Relaxed surfaces of CaEu2As4 (Fdd2)

Miller indices refer to the conventional cell with roughly a = 14.4 Å, b = 17.4 Å, c = 5.8 Å. A slab's termination, or an adsorbate's site, needn't be the most stable one. Unless it was free, the lattice is the bulk crystal's, which may come from another functional.

A (311) slab (16 As, 4 Ca and 8 Eu atoms, net moment 53.4 μB), relaxed in RPBE with the first 11 atoms held:
28
Lattice="9.2435 0 0 -2.7658 11.1124 0 0 0 22.5391" pbc="T T F"
Eu 5.484 1.515 10.005
As -0.101 5.232 9.951
As 2.733 0.037 10.272
As 1.931 9.547 10.355
As 4.52 4.434 10.849
Eu -0.981 8.191 10.83
Eu 1.762 2.973 11.131
As 8.397 1.203 11.408
Eu 4.539 9.481 12.145
Ca 7.403 4.135 12.247
As 1.79 7.76 12.296
As 7.091 8.22 7.804
As 3.783 3.763 8.595
Eu 6.396 5.388 8.584
Ca -2.575 10.908 8.852
As 8.393 2.908 9.32
As 5.302 8.234 9.431
Ca 2.724 6.447 9.565
As 6.493 1.346 13.038
As 6.417 7.099 13.035
Ca 0.925 10.804 13.151
Eu 3.605 5.622 13.585
As -1.915 9.35 13.737
As 0.736 4.181 13.962
As 2.707 2.69 14.155
Eu 0.008 1.208 14.326
As 2.558 8.532 14.523
Eu -0.097 7.108 14.584

A (311) slab (16 As, 4 Ca and 8 Eu atoms, net moment 53.3 μB), relaxed in RPBE with the first 15 atoms held:
28
Lattice="9.2435 0 0 -2.7658 11.1124 0 0 0 22.5391" pbc="T T F"
Eu -0.097 7.108 6.705
As 2.558 8.532 6.766
Eu 0.008 1.208 6.963
As 2.707 2.69 7.134
As 0.736 4.181 7.328
As -1.915 9.35 7.552
Eu 3.605 5.622 7.704
Ca 0.925 10.804 8.138
As 6.493 1.346 8.251
As 6.417 7.099 8.254
Ca 7.403 4.135 9.042
As 1.79 7.76 8.993
Eu 4.539 9.481 9.144
As 8.397 1.203 9.881
Eu 1.762 2.973 10.158
As 4.573 4.425 10.27
Eu -1.003 8.159 10.478
As 2.715 0.011 10.913
As 1.848 9.502 11.027
Eu 5.382 1.588 11.161
As -0.143 5.132 11.327
Ca 2.709 6.43 11.651
As 5.285 8.224 11.843
As 8.34 2.835 11.973
Ca -2.593 10.896 12.414
As 3.773 3.805 12.549
Eu 6.372 5.391 12.668
As 7.07 8.212 13.478

A (311) slab with N added as an adsorbate (16 As, 4 Ca, 8 Eu and 1 N atoms, net moment 54 μB), relaxed in RPBE with the first 15 atoms held:
29
Lattice="9.2435 0 0 -2.7658 11.1124 0 0 0 22.5391" pbc="T T F"
As 7.091 8.22 6.554
As 3.783 3.763 7.345
Eu 6.396 5.388 7.334
Ca -2.575 10.908 7.602
As 8.393 2.908 8.07
As 5.302 8.234 8.181
Ca 2.724 6.447 8.315
As -0.101 5.232 8.701
Eu 5.484 1.515 8.755
As 2.733 0.037 9.022
As 1.931 9.547 9.105
As 4.52 4.434 9.599
Eu -0.981 8.191 9.58
Eu 1.762 2.973 9.881
As 8.397 1.203 10.158
Ca 7.412 4.228 10.948
As 1.774 7.839 10.993
Eu 4.556 9.495 11.005
As 6.523 1.406 11.776
As 6.479 7.116 11.839
Ca 0.919 10.859 11.868
Eu 3.71 5.901 12.239
N 2.317 1.566 12.253
As -1.927 9.387 12.47
As 0.662 4.402 12.741
Eu 0.13 1.277 12.989
As 2.714 3.12 13.046
As 2.579 8.599 13.257
Eu -0.083 7.261 13.402

A (311) slab (16 As, 4 Ca and 8 Eu atoms, net moment 53.5 μB), relaxed in RPBE with the first 15 atoms held:
28
Lattice="9.2435 0 0 -2.7658 11.1124 0 0 0 22.5391" pbc="T T F"
As 7.091 8.22 6.554
As 3.783 3.763 7.345
Eu 6.396 5.388 7.334
Ca -2.575 10.908 7.602
As 8.393 2.908 8.07
As 5.302 8.234 8.181
Ca 2.724 6.447 8.315
As -0.101 5.232 8.701
Eu 5.484 1.515 8.755
As 2.733 0.037 9.022
As 1.931 9.547 9.105
As 4.52 4.434 9.599
Eu -0.981 8.191 9.58
Eu 1.762 2.973 9.881
As 8.397 1.203 10.158
Ca 7.423 4.188 10.933
As 1.792 7.765 10.97
Eu 4.547 9.424 11.031
As 6.496 1.37 11.781
As 6.441 7.085 11.814
Ca 0.936 10.81 11.892
Eu 3.61 5.603 12.332
As -1.891 9.344 12.505
As 0.746 4.182 12.689
As 2.713 2.687 12.909
Eu 0.008 1.226 13.075
As 2.543 8.509 13.242
Eu -0.082 7.088 13.315
